Relaxed structures from a DFT study of Sn at the Σ17 (530)[001] symmetric tilt grain boundary in bcc Mo

They can include metastable forms and reference structures, such as a clean host or a free molecule. Learned potentials proposed many of the starting structures, and made any amorphous part.

A periodic cell (Mo143Sn), relaxed in r2SCAN with the first 24 atoms held:
144
Lattice="9.4523 0 0 4.7262 9.186 0 0 0 26.3686" pbc="T T T"
Mo 3.284 4.9 0.523
Mo 6.435 4.9 0.523
Mo 9.585 4.9 0.523
Mo 4.811 7.105 0.649
Mo 7.962 7.105 0.649
Mo 11.112 7.105 0.649
Mo 2.116 0.154 1.606
Mo 5.267 0.154 1.606
Mo 8.418 0.154 1.606
Mo 3.649 2.293 1.946
Mo 6.8 2.293 1.946
Mo 9.951 2.293 1.946
Mo 6.012 6.886 24.422
Mo 9.163 6.886 24.422
Mo 12.314 6.886 24.422
Mo 4.479 4.747 24.763
Mo 7.63 4.747 24.763
Mo 10.781 4.747 24.763
Mo 2.448 2.512 25.72
Mo 5.598 2.512 25.72
Mo 8.749 2.512 25.72
Mo 0.921 0.307 25.845
Mo 4.072 0.307 25.845
Mo 7.223 0.307 25.845
Mo 5.046 4.449 2.578
Mo 8.197 4.449 2.575
Mo 11.347 4.448 2.576
Mo 3.481 6.643 3.032
Mo 6.63 6.645 3.035
Mo 9.782 6.644 3.036
Mo 5.145 8.764 3.64
Mo 8.296 8.765 3.642
Mo 11.447 8.765 3.64
Mo 1.989 1.782 4.169
Mo 5.14 1.781 4.168
Mo 8.29 1.784 4.167
Mo 3.538 3.928 4.693
Mo 6.689 3.928 4.691
Mo 9.84 3.928 4.693
Mo 5.109 6.091 5.228
Mo 8.261 6.088 5.223
Mo 11.412 6.09 5.226
Mo 6.699 8.245 5.78
Mo 9.847 8.247 5.782
Mo 12.999 8.246 5.773
Mo 3.547 1.228 6.306
Mo 6.698 1.227 6.306
Mo 9.849 1.224 6.305
Mo 1.961 3.39 6.859
Mo 5.111 3.386 6.857
Mo 8.262 3.389 6.86
Mo 3.536 5.548 7.384
Mo 6.685 5.548 7.378
Mo 9.839 5.551 7.378
Mo 5.123 7.708 7.938
Mo 8.274 7.705 7.924
Mo 11.427 7.706 7.929
Mo 1.968 0.696 8.469
Mo 5.121 0.695 8.47
Mo 8.271 0.684 8.465
Mo 3.518 2.833 9.015
Mo 6.669 2.833 9.003
Mo 9.82 2.837 8.992
Mo 5.086 5.023 9.528
Mo 8.231 5.027 9.512
Mo 11.397 5.029 9.534
Mo 13.043 7.15 10.118
Mo 6.724 7.166 10.093
Mo 9.915 7.163 10.098
Mo 0.448 0.182 10.575
Mo 3.611 0.152 10.568
Mo 6.762 0.166 10.573
Mo 1.871 2.321 11.227
Mo 5.016 2.333 11.248
Mo 8.17 2.298 11.217
Mo 9.705 4.422 11.565
Mo 3.403 4.477 11.602
Mo 6.527 4.451 11.59
Mo 5.329 6.725 12.409
Mo 11.641 6.708 12.465
Sn 8.48 6.688 12.576
Mo 13.24 8.865 12.637
Mo 6.895 8.993 12.645
Mo 10.13 8.982 12.657
Mo 7.813 4.21 13.73
Mo 4.645 4.293 13.725
Mo 10.935 4.27 13.714
Mo 3.058 2.114 13.857
Mo 6.213 2.109 13.878
Mo 9.373 2.064 13.854
Mo 5.751 8.992 14.795
Mo 8.901 9.021 14.803
Mo 12.063 9.029 14.787
Mo 4.226 6.864 15.117
Mo 7.376 6.847 15.222
Mo 10.557 6.875 15.16
Mo 2.838 4.713 15.79
Mo 5.991 4.711 15.812
Mo 9.152 4.713 15.806
Mo 4.4 2.529 16.238
Mo 10.704 2.521 16.243
Mo 7.555 2.525 16.258
Mo 2.726 0.414 16.841
Mo 5.878 0.412 16.834
Mo 9.03 0.403 16.834
Mo 5.882 7.397 17.375
Mo 9.031 7.392 17.373
Mo 12.184 7.396 17.354
Mo 4.342 5.248 17.898
Mo 7.495 5.244 17.915
Mo 10.649 5.247 17.904
Mo 2.773 3.085 18.439
Mo 5.923 3.082 18.445
Mo 9.074 3.082 18.438
Mo 1.182 0.932 18.984
Mo 4.333 0.934 18.982
Mo 7.484 0.927 18.985
Mo 4.33 7.957 19.511
Mo 7.484 7.958 19.509
Mo 10.634 7.958 19.505
Mo 5.915 5.799 20.066
Mo 9.067 5.797 20.068
Mo 12.217 5.799 20.064
Mo 4.338 3.632 20.59
Mo 7.488 3.63 20.592
Mo 10.639 3.631 20.591
Mo 2.752 1.479 21.143
Mo 5.903 1.478 21.144
Mo 9.054 1.48 21.143
Mo 5.904 8.505 21.678
Mo 9.056 8.506 21.677
Mo 12.207 8.504 21.675
Mo 4.359 6.361 22.2
Mo 7.51 6.361 22.199
Mo 10.661 6.36 22.199
Mo 2.789 4.16 22.73
Mo 5.94 4.159 22.731
Mo 9.091 4.159 22.731
Mo 1.123 2.041 23.336
Mo 4.274 2.041 23.337
Mo 7.424 2.04 23.335
Mo 7.417 9.031 23.791
Mo 10.567 9.03 23.793
Mo 13.718 9.031 23.791

A periodic cell (Mo143Sn), relaxed in r2SCAN with the first 24 atoms held:
144
Lattice="9.4523 0 0 4.7262 9.186 0 0 0 26.3686" pbc="T T T"
Mo 3.284 4.9 0.523
Mo 6.435 4.9 0.523
Mo 9.585 4.9 0.523
Mo 4.811 7.105 0.649
Mo 7.962 7.105 0.649
Mo 11.112 7.105 0.649
Mo 2.116 0.154 1.606
Mo 5.267 0.154 1.606
Mo 8.418 0.154 1.606
Mo 3.649 2.293 1.946
Mo 6.8 2.293 1.946
Mo 9.951 2.293 1.946
Mo 6.012 6.886 24.422
Mo 9.163 6.886 24.422
Mo 12.314 6.886 24.422
Mo 4.479 4.747 24.763
Mo 7.63 4.747 24.763
Mo 10.781 4.747 24.763
Mo 2.448 2.512 25.72
Mo 5.598 2.512 25.72
Mo 8.749 2.512 25.72
Mo 0.921 0.307 25.845
Mo 4.072 0.307 25.845
Mo 7.223 0.307 25.845
Mo 5.05 4.433 2.577
Mo 8.2 4.433 2.579
Mo 11.351 4.435 2.579
Mo 3.487 6.629 3.036
Mo 6.639 6.631 3.033
Mo 9.79 6.627 3.034
Mo 5.147 8.744 3.639
Mo 8.299 8.742 3.637
Mo 11.449 8.742 3.639
Mo 1.992 1.757 4.172
Mo 5.144 1.76 4.176
Mo 8.295 1.758 4.179
Mo 3.541 3.9 4.697
Mo 6.695 3.901 4.689
Mo 9.845 3.901 4.698
Mo 5.114 6.052 5.223
Mo 8.264 6.054 5.228
Mo 11.415 6.059 5.228
Mo 6.7 8.211 5.784
Mo 9.852 8.206 5.778
Mo 13.003 8.208 5.781
Mo 3.552 1.185 6.301
Mo 6.702 1.187 6.311
Mo 9.852 1.188 6.306
Mo 1.966 3.346 6.861
Mo 5.117 3.344 6.871
Mo 8.267 3.345 6.868
Mo 3.543 5.508 7.39
Mo 6.695 5.498 7.383
Mo 9.844 5.507 7.391
Mo 5.131 7.644 7.911
Mo 8.283 7.646 7.921
Mo 11.436 7.647 7.941
Mo 1.99 0.645 8.459
Mo 5.141 0.631 8.462
Mo 8.278 0.633 8.469
Mo 3.539 2.781 9.001
Mo 6.676 2.768 9.022
Mo 9.808 2.776 9.015
Mo 5.089 4.984 9.531
Mo 8.233 4.979 9.538
Mo 11.381 4.961 9.528
Mo 6.759 7.071 10.11
Mo 9.916 7.109 10.131
Mo 13.059 7.09 10.132
Mo 0.464 0.001 10.523
Mo 3.666 0.044 10.541
Mo 6.787 0.093 10.576
Mo 4.99 2.262 11.261
Mo 8.151 2.25 11.28
Sn 1.838 2.19 11.461
Mo 6.531 4.394 11.57
Mo 3.41 4.468 11.577
Mo 9.648 4.473 11.595
Mo 5.472 6.651 12.632
Mo 8.585 6.674 12.564
Mo 11.754 6.707 12.563
Mo 7.02 8.81 12.652
Mo 10.172 8.868 12.654
Mo 13.34 8.872 12.651
Mo 4.548 4.283 13.715
Mo 7.688 4.31 13.722
Mo 10.864 4.307 13.733
Mo 6.107 2.123 13.93
Mo 9.204 2.138 14.033
Mo 2.946 2.094 14.117
Mo 5.768 9.104 14.766
Mo 8.92 9.076 14.78
Mo 12.076 9.085 14.764
Mo 4.234 6.933 15.135
Mo 7.382 6.93 15.146
Mo 10.541 6.926 15.133
Mo 2.81 4.803 15.789
Mo 5.954 4.791 15.772
Mo 9.111 4.801 15.78
Mo 4.382 2.595 16.271
Mo 7.526 2.594 16.253
Mo 10.68 2.596 16.28
Mo 2.731 0.449 16.849
Mo 5.884 0.455 16.832
Mo 9.034 0.454 16.833
Mo 5.882 7.459 17.36
Mo 9.031 7.456 17.369
Mo 12.182 7.459 17.366
Mo 4.334 5.307 17.896
Mo 7.484 5.303 17.895
Mo 10.633 5.307 17.897
Mo 2.76 3.137 18.438
Mo 5.914 3.137 18.439
Mo 9.062 3.137 18.435
Mo 1.173 0.978 18.991
Mo 4.327 0.978 18.987
Mo 7.477 0.978 18.987
Mo 4.326 8 19.509
Mo 7.477 7.997 19.512
Mo 10.628 7.999 19.507
Mo 5.91 5.841 20.06
Mo 9.06 5.838 20.062
Mo 12.212 5.839 20.063
Mo 4.335 3.668 20.591
Mo 7.484 3.668 20.587
Mo 10.634 3.67 20.592
Mo 2.749 1.51 21.143
Mo 5.9 1.509 21.146
Mo 9.05 1.51 21.144
Mo 5.9 8.532 21.679
Mo 9.051 8.533 21.678
Mo 12.201 8.533 21.677
Mo 4.357 6.383 22.199
Mo 7.507 6.383 22.199
Mo 10.658 6.385 22.2
Mo 2.786 4.181 22.726
Mo 5.936 4.181 22.725
Mo 9.087 4.181 22.727
Mo 1.117 2.057 23.336
Mo 4.267 2.057 23.335
Mo 7.418 2.057 23.334
Mo 7.413 9.044 23.791
Mo 10.564 9.045 23.792
Mo 13.714 9.044 23.791

A periodic cell (Mo143Sn), relaxed in r2SCAN with the first 24 atoms held:
144
Lattice="9.4523 0 0 4.7262 9.186 0 0 0 26.3686" pbc="T T T"
Mo 3.284 4.9 0.523
Mo 6.435 4.9 0.523
Mo 9.585 4.9 0.523
Mo 4.811 7.105 0.649
Mo 7.962 7.105 0.649
Mo 11.112 7.105 0.649
Mo 2.116 0.154 1.606
Mo 5.267 0.154 1.606
Mo 8.418 0.154 1.606
Mo 3.649 2.293 1.946
Mo 6.8 2.293 1.946
Mo 9.951 2.293 1.946
Mo 6.012 6.886 24.422
Mo 9.163 6.886 24.422
Mo 12.314 6.886 24.422
Mo 4.479 4.747 24.763
Mo 7.63 4.747 24.763
Mo 10.781 4.747 24.763
Mo 2.448 2.512 25.72
Mo 5.598 2.512 25.72
Mo 8.749 2.512 25.72
Mo 0.921 0.307 25.845
Mo 4.072 0.307 25.845
Mo 7.223 0.307 25.845
Mo 5.05 4.436 2.578
Mo 8.201 4.436 2.577
Mo 11.351 4.435 2.58
Mo 3.487 6.633 3.043
Mo 6.638 6.634 3.042
Mo 9.788 6.63 3.035
Mo 5.147 8.746 3.634
Mo 8.3 8.748 3.643
Mo 11.449 8.747 3.643
Mo 1.992 1.754 4.174
Mo 5.144 1.76 4.176
Mo 8.293 1.756 4.173
Mo 3.544 3.902 4.692
Mo 6.694 3.9 4.691
Mo 9.844 3.906 4.702
Mo 5.113 6.065 5.234
Mo 8.262 6.065 5.222
Mo 11.416 6.064 5.224
Mo 6.703 8.213 5.792
Mo 9.852 8.213 5.779
Mo 13.003 8.216 5.791
Mo 3.555 1.196 6.31
Mo 6.708 1.192 6.313
Mo 9.855 1.184 6.311
Mo 1.969 3.342 6.847
Mo 8.268 3.34 6.847
Mo 5.118 3.341 6.869
Mo 3.553 5.506 7.379
Mo 6.688 5.507 7.375
Mo 9.846 5.523 7.386
Mo 8.271 7.673 7.931
Mo 11.46 7.668 7.932
Mo 5.135 7.663 7.951
Mo 5.135 0.626 8.485
Mo 1.975 0.65 8.481
Mo 8.284 0.651 8.486
Mo 3.53 2.784 9.005
Mo 6.671 2.79 9.006
Mo 9.828 2.765 8.994
Mo 8.207 4.925 9.479
Mo 11.423 4.914 9.476
Mo 5.091 4.993 9.531
Mo 6.762 7.101 10.146
Mo 13.066 7.104 10.154
Sn 9.915 7.058 10.33
Mo 0.485 0.106 10.597
Mo 3.611 0.154 10.607
Mo 6.814 0.161 10.612
Mo 5.005 2.296 11.244
Mo 1.842 2.271 11.267
Mo 8.164 2.271 11.273
Mo 9.689 4.406 11.548
Mo 3.39 4.414 11.568
Mo 6.533 4.417 11.575
Mo 5.494 6.671 12.563
Mo 6.992 8.85 12.658
Mo 10.123 8.873 12.672
Mo 13.304 8.862 12.668
Mo 11.86 6.636 12.771
Mo 8.692 6.568 12.944
Mo 4.563 4.3 13.711
Mo 7.707 4.274 13.726
Mo 10.852 4.296 13.706
Mo 3.022 2.106 13.879
Mo 6.148 2.09 13.902
Mo 9.331 2.108 13.868
Mo 5.782 9.073 14.784
Mo 8.934 9.107 14.809
Mo 12.079 9.09 14.797
Mo 4.237 6.933 15.148
Mo 7.377 6.937 15.175
Mo 10.541 6.937 15.178
Mo 2.809 4.785 15.753
Mo 5.958 4.777 15.777
Mo 9.11 4.781 15.769
Mo 4.377 2.594 16.249
Mo 10.678 2.59 16.236
Mo 7.531 2.583 16.251
Mo 2.728 0.46 16.841
Mo 5.882 0.459 16.845
Mo 9.031 0.458 16.834
Mo 5.879 7.447 17.378
Mo 12.188 7.449 17.372
Mo 9.034 7.451 17.377
Mo 4.33 5.298 17.893
Mo 7.483 5.297 17.896
Mo 10.637 5.298 17.894
Mo 2.758 3.137 18.425
Mo 5.909 3.133 18.431
Mo 9.06 3.135 18.43
Mo 1.174 0.981 18.985
Mo 4.325 0.98 18.987
Mo 7.478 0.978 18.987
Mo 4.326 7.997 19.507
Mo 7.474 7.997 19.512
Mo 10.629 7.998 19.514
Mo 5.908 5.831 20.066
Mo 9.06 5.834 20.062
Mo 12.21 5.832 20.062
Mo 4.331 3.667 20.587
Mo 7.483 3.666 20.588
Mo 10.634 3.667 20.587
Mo 2.748 1.51 21.14
Mo 5.899 1.51 21.143
Mo 9.05 1.508 21.14
Mo 5.901 8.533 21.677
Mo 9.051 8.532 21.677
Mo 12.202 8.532 21.678
Mo 4.358 6.384 22.199
Mo 7.509 6.383 22.201
Mo 10.659 6.382 22.201
Mo 2.787 4.179 22.725
Mo 5.937 4.179 22.727
Mo 9.088 4.179 22.725
Mo 1.12 2.057 23.334
Mo 4.271 2.057 23.334
Mo 7.422 2.057 23.335
Mo 7.413 9.045 23.79
Mo 10.563 9.045 23.791
Mo 13.714 9.046 23.79

A periodic cell (Mo143Sn), relaxed in r2SCAN with the first 24 atoms held:
144
Lattice="9.4523 0 0 4.7262 9.186 0 0 0 26.3686" pbc="T T T"
Mo 3.284 4.9 0.523
Mo 6.435 4.9 0.523
Mo 9.585 4.9 0.523
Mo 4.811 7.105 0.649
Mo 7.962 7.105 0.649
Mo 11.112 7.105 0.649
Mo 2.116 0.154 1.606
Mo 5.267 0.154 1.606
Mo 8.418 0.154 1.606
Mo 3.649 2.293 1.946
Mo 6.8 2.293 1.946
Mo 9.951 2.293 1.946
Mo 6.012 6.886 24.422
Mo 9.163 6.886 24.422
Mo 12.314 6.886 24.422
Mo 4.479 4.747 24.763
Mo 7.63 4.747 24.763
Mo 10.781 4.747 24.763
Mo 2.448 2.512 25.72
Mo 5.598 2.512 25.72
Mo 8.749 2.512 25.72
Mo 0.921 0.307 25.845
Mo 4.072 0.307 25.845
Mo 7.223 0.307 25.845
Mo 5.052 4.436 2.578
Mo 8.203 4.434 2.577
Mo 11.353 4.435 2.577
Mo 3.488 6.628 3.035
Mo 6.64 6.629 3.037
Mo 9.789 6.63 3.033
Mo 5.152 8.742 3.632
Mo 8.302 8.746 3.637
Mo 11.453 8.744 3.638
Mo 1.998 1.76 4.173
Mo 5.148 1.761 4.171
Mo 8.301 1.761 4.171
Mo 3.548 3.901 4.695
Mo 6.698 3.902 4.694
Mo 9.849 3.906 4.693
Mo 5.121 6.061 5.228
Mo 8.271 6.061 5.224
Mo 11.422 6.059 5.225
Mo 6.709 8.213 5.782
Mo 9.859 8.21 5.779
Mo 13.009 8.209 5.778
Mo 3.561 1.19 6.307
Mo 6.712 1.192 6.302
Mo 9.862 1.191 6.295
Mo 1.975 3.35 6.867
Mo 5.125 3.35 6.864
Mo 8.277 3.354 6.862
Mo 3.553 5.508 7.388
Mo 6.706 5.508 7.387
Mo 9.856 5.512 7.395
Mo 8.293 7.648 7.923
Mo 11.446 7.65 7.918
Mo 5.144 7.653 7.934
Mo 8.313 0.641 8.442
Mo 1.989 0.638 8.473
Mo 5.146 0.635 8.457
Mo 3.534 2.779 9.006
Mo 6.679 2.782 9.008
Mo 9.836 2.776 9.007
Mo 5.102 4.974 9.537
Mo 8.251 4.978 9.534
Mo 11.402 4.979 9.535
Mo 6.765 7.086 10.138
Mo 13.084 7.092 10.128
Mo 9.927 7.096 10.151
Mo 3.621 0.084 10.513
Mo 6.856 0.094 10.478
Mo 0.497 0.086 10.578
Mo 8.165 2.245 11.242
Mo 1.84 2.245 11.266
Mo 4.996 2.249 11.264
Mo 3.393 4.377 11.567
Mo 6.529 4.395 11.575
Mo 9.679 4.38 11.576
Mo 8.55 6.564 12.553
Mo 5.462 6.662 12.573
Sn 10.206 8.837 12.645
Mo 7.014 8.892 12.647
Mo 11.845 6.538 12.664
Mo 13.334 8.867 12.662
Mo 4.543 4.304 13.729
Mo 7.701 4.28 13.722
Mo 10.851 4.273 13.719
Mo 9.282 2.111 13.918
Mo 2.934 2.12 13.983
Mo 6.114 2.15 13.973
Mo 5.762 9.076 14.767
Mo 8.861 9.08 14.85
Mo 12.088 9.084 14.82
Mo 4.244 6.924 15.149
Mo 7.375 6.934 15.146
Mo 10.537 6.928 15.147
Mo 2.795 4.797 15.775
Mo 5.946 4.79 15.779
Mo 9.098 4.789 15.779
Mo 4.367 2.597 16.263
Mo 7.514 2.593 16.259
Mo 10.663 2.585 16.26
Mo 5.865 0.452 16.844
Mo 9.024 0.456 16.834
Mo 2.705 0.457 16.86
Mo 9.022 7.447 17.381
Mo 12.176 7.449 17.378
Mo 5.873 7.451 17.369
Mo 4.322 5.303 17.899
Mo 7.475 5.303 17.896
Mo 10.626 5.306 17.893
Mo 2.75 3.141 18.434
Mo 5.902 3.135 18.436
Mo 9.051 3.136 18.433
Mo 1.165 0.98 18.997
Mo 4.317 0.98 18.989
Mo 7.467 0.979 18.986
Mo 4.317 8.001 19.511
Mo 7.469 7.997 19.513
Mo 10.618 7.998 19.513
Mo 5.902 5.835 20.064
Mo 9.055 5.835 20.065
Mo 12.204 5.838 20.066
Mo 4.327 3.667 20.591
Mo 7.478 3.669 20.59
Mo 10.63 3.671 20.59
Mo 2.741 1.51 21.144
Mo 5.894 1.51 21.146
Mo 9.044 1.51 21.144
Mo 5.895 8.531 21.682
Mo 9.046 8.532 21.678
Mo 12.197 8.534 21.679
Mo 4.353 6.383 22.2
Mo 7.504 6.383 22.202
Mo 10.656 6.383 22.202
Mo 2.784 4.179 22.726
Mo 5.934 4.18 22.727
Mo 9.084 4.179 22.726
Mo 1.115 2.056 23.335
Mo 4.266 2.056 23.336
Mo 7.418 2.056 23.337
Mo 7.41 9.045 23.791
Mo 10.561 9.045 23.794
Mo 13.712 9.045 23.791

A periodic cell (Mo143Sn), relaxed in r2SCAN with the first 24 atoms held:
144
Lattice="9.4523 0 0 4.7262 9.186 0 0 0 26.3686" pbc="T T T"
Mo 3.284 4.9 0.523
Mo 6.435 4.9 0.523
Mo 9.585 4.9 0.523
Mo 4.811 7.105 0.649
Mo 7.962 7.105 0.649
Mo 11.112 7.105 0.649
Mo 2.116 0.154 1.606
Mo 5.267 0.154 1.606
Mo 8.418 0.154 1.606
Mo 3.649 2.293 1.946
Mo 6.8 2.293 1.946
Mo 9.951 2.293 1.946
Mo 6.012 6.886 24.422
Mo 9.163 6.886 24.422
Mo 12.314 6.886 24.422
Mo 4.479 4.747 24.763
Mo 7.63 4.747 24.763
Mo 10.781 4.747 24.763
Mo 2.448 2.512 25.72
Mo 5.598 2.512 25.72
Mo 8.749 2.512 25.72
Mo 0.921 0.307 25.845
Mo 4.072 0.307 25.845
Mo 7.223 0.307 25.845
Mo 5.046 4.435 2.57
Mo 8.197 4.439 2.577
Mo 11.348 4.44 2.578
Mo 3.481 6.633 3.036
Mo 6.628 6.633 3.034
Mo 9.781 6.635 3.038
Mo 5.143 8.756 3.64
Mo 8.294 8.751 3.639
Mo 11.446 8.75 3.639
Mo 1.986 1.765 4.173
Mo 5.137 1.764 4.173
Mo 8.289 1.763 4.171
Mo 3.534 3.908 4.696
Mo 6.687 3.908 4.695
Mo 9.838 3.904 4.691
Mo 5.106 6.07 5.214
Mo 8.257 6.069 5.224
Mo 11.408 6.068 5.228
Mo 6.694 8.22 5.782
Mo 9.842 8.221 5.785
Mo 12.994 8.221 5.784
Mo 3.544 1.199 6.307
Mo 6.694 1.199 6.307
Mo 9.846 1.206 6.322
Mo 8.256 3.35 6.852
Mo 1.955 3.351 6.858
Mo 5.106 3.356 6.862
Mo 3.538 5.519 7.383
Mo 6.671 5.522 7.371
Mo 9.835 5.515 7.367
Mo 5.123 7.67 7.935
Mo 8.276 7.679 7.934
Mo 11.425 7.678 7.932
Mo 1.972 0.645 8.476
Mo 5.119 0.648 8.482
Mo 8.27 0.649 8.471
Mo 3.521 2.784 9.009
Mo 6.654 2.784 9
Mo 9.811 2.807 9.044
Mo 8.181 4.995 9.445
Mo 5.082 4.988 9.532
Mo 11.423 4.997 9.471
Mo 6.751 7.109 10.139
Mo 9.91 7.104 10.133
Mo 13.064 7.114 10.135
Mo 0.475 0.096 10.583
Mo 3.627 0.097 10.588
Mo 6.768 0.104 10.573
Mo 1.882 2.221 11.248
Mo 8.109 2.193 11.255
Mo 4.991 2.275 11.269
Mo 3.384 4.424 11.587
Mo 6.515 4.409 11.579
Sn 9.677 4.48 11.569
Mo 5.453 6.677 12.545
Mo 11.784 6.705 12.555
Mo 8.607 6.75 12.719
Mo 13.306 8.849 12.661
Mo 6.977 8.863 12.664
Mo 10.14 8.874 12.667
Mo 4.581 4.308 13.718
Mo 7.708 4.285 13.737
Mo 10.941 4.242 13.813
Mo 3.008 2.11 13.907
Mo 6.146 2.117 13.911
Mo 9.288 2.098 13.953
Mo 5.775 9.074 14.797
Mo 8.929 9.087 14.8
Mo 12.076 9.074 14.783
Mo 7.398 6.934 15.146
Mo 10.549 6.921 15.133
Mo 4.248 6.916 15.152
Mo 2.842 4.766 15.8
Mo 5.975 4.771 15.779
Mo 9.13 4.773 15.772
Mo 4.394 2.576 16.256
Mo 7.54 2.574 16.263
Mo 10.69 2.57 16.275
Mo 2.737 0.448 16.846
Mo 5.89 0.445 16.838
Mo 9.035 0.45 16.841
Mo 5.889 7.441 17.372
Mo 9.042 7.44 17.37
Mo 12.192 7.438 17.367
Mo 4.347 5.296 17.91
Mo 7.497 5.292 17.894
Mo 10.643 5.294 17.895
Mo 2.77 3.126 18.44
Mo 5.922 3.125 18.435
Mo 9.07 3.126 18.434
Mo 1.182 0.966 18.991
Mo 4.334 0.968 18.99
Mo 7.483 0.968 18.989
Mo 4.333 7.992 19.511
Mo 7.483 7.989 19.511
Mo 10.635 7.989 19.51
Mo 5.915 5.827 20.062
Mo 9.066 5.828 20.065
Mo 12.218 5.829 20.065
Mo 4.34 3.658 20.594
Mo 7.489 3.661 20.59
Mo 10.641 3.66 20.59
Mo 2.755 1.503 21.145
Mo 5.905 1.503 21.144
Mo 9.057 1.504 21.142
Mo 5.906 8.525 21.678
Mo 9.056 8.527 21.677
Mo 12.207 8.526 21.678
Mo 4.362 6.379 22.199
Mo 7.514 6.379 22.202
Mo 10.663 6.378 22.201
Mo 2.789 4.176 22.727
Mo 5.941 4.176 22.726
Mo 9.09 4.176 22.728
Mo 1.121 2.053 23.336
Mo 4.273 2.053 23.338
Mo 7.423 2.053 23.337
Mo 7.415 9.042 23.792
Mo 10.566 9.043 23.791
Mo 13.717 9.043 23.791

A periodic cell (Mo143Sn), relaxed in r2SCAN with the first 24 atoms held:
144
Lattice="9.4523 0 0 4.7262 9.186 0 0 0 26.3686" pbc="T T T"
Mo 3.284 4.9 0.523
Mo 6.435 4.9 0.523
Mo 9.585 4.9 0.523
Mo 4.811 7.105 0.649
Mo 7.962 7.105 0.649
Mo 11.112 7.105 0.649
Mo 2.116 0.154 1.606
Mo 5.267 0.154 1.606
Mo 8.418 0.154 1.606
Mo 3.649 2.293 1.946
Mo 6.8 2.293 1.946
Mo 9.951 2.293 1.946
Mo 6.012 6.886 24.422
Mo 9.163 6.886 24.422
Mo 12.314 6.886 24.422
Mo 4.479 4.747 24.763
Mo 7.63 4.747 24.763
Mo 10.781 4.747 24.763
Mo 2.448 2.512 25.72
Mo 5.598 2.512 25.72
Mo 8.749 2.512 25.72
Mo 0.921 0.307 25.845
Mo 4.072 0.307 25.845
Mo 7.223 0.307 25.845
Mo 5.049 4.447 2.577
Mo 8.2 4.442 2.578
Mo 11.35 4.442 2.578
Mo 3.484 6.635 3.036
Mo 6.634 6.633 3.038
Mo 9.786 6.636 3.037
Mo 5.148 8.748 3.639
Mo 8.297 8.753 3.641
Mo 11.451 8.754 3.644
Mo 1.994 1.77 4.171
Mo 5.145 1.771 4.163
Mo 8.297 1.769 4.173
Mo 3.542 3.913 4.697
Mo 6.695 3.91 4.696
Mo 9.845 3.914 4.697
Mo 5.116 6.077 5.243
Mo 8.267 6.072 5.228
Mo 11.418 6.072 5.23
Mo 6.702 8.219 5.775
Mo 9.852 8.223 5.787
Mo 13.003 8.219 5.776
Mo 3.562 1.206 6.297
Mo 6.696 1.207 6.305
Mo 9.855 1.204 6.293
Mo 1.97 3.375 6.862
Mo 5.119 3.362 6.868
Mo 8.27 3.372 6.865
Mo 3.541 5.523 7.389
Mo 6.697 5.519 7.385
Mo 9.847 5.516 7.401
Mo 8.294 7.672 7.931
Mo 11.427 7.673 7.938
Mo 5.133 7.684 7.963
Mo 2.039 0.679 8.396
Mo 8.235 0.671 8.412
Mo 5.128 0.658 8.484
Mo 3.533 2.809 9.011
Mo 6.668 2.805 9.018
Mo 9.825 2.769 9.035
Mo 5.095 4.984 9.543
Mo 8.249 4.995 9.534
Mo 11.393 4.992 9.537
Mo 6.796 7.055 10.117
Mo 9.909 7.118 10.149
Mo 13.012 7.064 10.146
Sn 0.48 0.133 10.545
Mo 3.625 0.118 10.595
Mo 6.777 0.117 10.598
Mo 5.007 2.279 11.266
Mo 8.125 2.32 11.261
Mo 1.903 2.352 11.315
Mo 3.397 4.43 11.596
Mo 6.539 4.421 11.601
Mo 9.69 4.432 11.594
Mo 5.418 6.669 12.494
Mo 8.583 6.677 12.556
Mo 11.74 6.683 12.615
Mo 7.035 8.825 12.7
Mo 13.23 8.836 12.721
Mo 10.128 8.865 12.657
Mo 4.601 4.313 13.724
Mo 7.744 4.295 13.733
Mo 10.884 4.285 13.727
Mo 3.031 2.12 13.878
Mo 6.165 2.1 13.89
Mo 9.297 2.114 13.932
Mo 5.748 9.057 14.776
Mo 8.919 9.057 14.787
Mo 12.042 9.059 14.804
Mo 7.384 6.902 15.15
Mo 10.525 6.905 15.144
Mo 4.235 6.909 15.155
Mo 2.822 4.764 15.782
Mo 5.976 4.762 15.791
Mo 9.123 4.763 15.791
Mo 4.384 2.568 16.244
Mo 10.69 2.564 16.248
Mo 7.537 2.561 16.255
Mo 2.724 0.437 16.833
Mo 5.872 0.443 16.849
Mo 9.031 0.438 16.835
Mo 5.879 7.431 17.363
Mo 9.028 7.431 17.371
Mo 12.182 7.43 17.37
Mo 4.336 5.281 17.898
Mo 7.486 5.28 17.901
Mo 10.638 5.28 17.898
Mo 2.763 3.114 18.431
Mo 5.913 3.117 18.434
Mo 9.065 3.114 18.435
Mo 1.178 0.96 18.985
Mo 4.326 0.96 18.983
Mo 7.477 0.959 18.985
Mo 4.326 7.982 19.508
Mo 7.476 7.981 19.507
Mo 10.626 7.98 19.512
Mo 5.91 5.822 20.062
Mo 9.062 5.821 20.064
Mo 12.212 5.822 20.062
Mo 4.332 3.652 20.587
Mo 7.483 3.652 20.588
Mo 10.635 3.653 20.588
Mo 2.747 1.498 21.143
Mo 5.899 1.498 21.142
Mo 9.05 1.497 21.142
Mo 5.902 8.522 21.678
Mo 9.052 8.523 21.675
Mo 12.203 8.522 21.676
Mo 4.358 6.374 22.199
Mo 7.508 6.374 22.199
Mo 10.659 6.373 22.2
Mo 2.786 4.174 22.727
Mo 5.937 4.173 22.727
Mo 9.088 4.172 22.728
Mo 4.269 2.05 23.335
Mo 1.121 2.051 23.334
Mo 7.422 2.051 23.334
Mo 7.413 9.039 23.791
Mo 10.565 9.04 23.791
Mo 13.716 9.039 23.791
